Relaxed point defects in Ti2V2C3 (R-3m)

Each is one defect in a periodic cell, named by the atoms that it adds and removes. Nearby atoms may have rearranged, and its site needn't be the most stable one. Unless it was free, the lattice is the bulk crystal's, which may come from another functional.

One C vacancy (C35Ti24V24), relaxed in r2SCAN:
83
Lattice="8.9747 5.1816 0 0 -10.3631 0 2.9916 -3.4544 -9.4548" pbc="T T T"
Ti 2.991 -10.377 -8.236
Ti 5.988 -10.361 -8.229
Ti 4.489 -7.777 -8.229
Ti 7.475 -7.77 -8.227
Ti 10.426 -7.748 -8.165
Ti 2.993 -5.232 -8.166
Ti 5.973 -5.175 -8.236
Ti 8.971 -5.18 -8.224
Ti 4.529 -2.566 -8.166
Ti 7.483 -2.59 -8.228
Ti 10.471 -2.597 -8.228
Ti 8.987 0.005 -8.237
C 2.991 -12.095 -6.879
C 4.489 -9.498 -6.873
C 7.477 -9.501 -6.873
C 2.992 -6.898 -6.891
C 5.986 -6.911 -6.874
C 8.984 -6.915 -6.892
C 4.484 -4.317 -6.878
C 7.481 -4.318 -6.875
C 10.47 -4.317 -6.874
C 5.974 -1.733 -6.891
C 8.974 -1.731 -6.873
C 10.475 0.865 -6.878
V 2.99 -3.455 -5.851
V 2.994 -8.633 -5.845
V 5.985 -8.637 -5.844
V 4.502 -6.046 -5.829
V 7.484 -6.05 -5.843
V 10.477 -6.035 -5.829
V 5.991 -3.465 -5.831
V 8.975 -3.455 -5.843
V 4.483 -0.854 -5.831
V 7.475 -0.869 -5.846
V 10.46 -0.87 -5.83
V 8.969 1.713 -5.829
V 2.998 -10.349 -3.625
V 1.506 -7.766 -3.625
V 4.491 -7.767 -3.609
V 7.484 -7.782 -3.624
V 2.991 -5.181 -3.612
V 5.975 -5.171 -3.624
V 8.976 -5.181 -3.604
V 1.489 -2.601 -3.626
V 4.483 -2.586 -3.611
V 7.465 -2.59 -3.625
V 5.981 0.001 -3.611
V 8.972 -0.003 -3.609
C 1.492 -9.501 -2.577
C 2.992 -6.905 -2.581
C 5.993 -6.903 -2.564
C 1.497 -4.319 -2.581
C 4.485 -4.318 -2.58
C 7.482 -4.319 -2.577
C 2.982 -1.721 -2.563
C 5.981 -1.725 -2.581
C 8.974 -1.738 -2.564
C 4.49 0.865 -2.582
C 7.477 0.863 -2.582
C 8.975 3.459 -2.576
Ti 7.437 -6.07 -1.288
Ti 8.973 -3.404 -1.289
Ti 1.54 -0.888 -1.29
Ti 2.979 -8.641 -1.218
Ti 1.495 -6.039 -1.227
Ti 4.483 -6.046 -1.227
Ti 2.996 -3.456 -1.231
Ti 5.994 -3.461 -1.219
Ti 4.491 -0.866 -1.227
Ti 7.477 -0.859 -1.226
Ti 5.978 1.725 -1.226
Ti 8.975 1.741 -1.219
C 1.484 -7.793 0
C 0 -5.182 0
C 2.992 -5.181 0
C 6.007 -5.182 0
C 1.484 -2.57 0.001
C 4.487 -2.591 0
C 7.491 -2.611 -0.001
C 2.968 0 0
C 5.983 0 0
C 4.487 2.591 0
C 7.491 2.611 0
